Crystal record: Mg2CdPCl3 (P4/mmm)

Mg2CdPCl3 was derived from Mg2CdAsBr3 (P4/mmm; itself a randomly generated crystal) by replacing Br by Cl, then replacing As by P.

Method
PBE: plane-wave DFT (VASP), gave the structure
PET-OMAD-S: machine-learned potential, relaxed for itself

Computing times, on virtual CPUs of a shared server
Method | k-points | One run
PBE (VASP) | 7×7×7 | 80 s on 1 CPU
PET-OMAD-S | n/a | under 1 s on 1 CPU
One run is the wall time to compute the 7-atom cell from scratch, at fixed geometry with those k-points, plus any analysis of its bands, orbitals and charges, which differs between methods.

The formation energy's elemental references include orthorhombic P.

Structure
data_Mg2CdPCl3
_symmetry_space_group_name_H-M 'P4/mmm'
_symmetry_Int_Tables_number 123
_cell_length_a 5.429
_cell_length_b 5.429
_cell_length_c 5.207
_cell_angle_alpha 90
_cell_angle_beta 90
_cell_angle_gamma 90
loop_
_atom_site_label
_atom_site_fract_x
_atom_site_fract_y
_atom_site_fract_z
Mg1 0 0.5 0
P1 0.5 0.5 0
Cl1 0 0 0
Cl2 0 0.5 0.5
Cd1 0.5 0.5 0.5

Mg has 4 Cl at 2.60 to 2.71 and 2 P at 2.71 Å; Cd has 4 Cl at 2.71 and 2 P at 2.60 Å.

Properties
Property | Method and value
Band gap (eV) | PBE gives 0.12
Formation energy (eV/atom) | PBE gives −1.135, PET-OMAD-S gives −1.163
Volume per atom (Å³) | PBE gives 21.93, PET-OMAD-S gives 20.94
Bulk modulus (GPa) | PBE gives 53, PET-OMAD-S gives 58
Shear modulus (GPa) | PBE gives 30, PET-OMAD-S gives 33

Stability
At 0 K, PET-OMAD-S finds no imaginary vibration in a supercell of 56 atoms.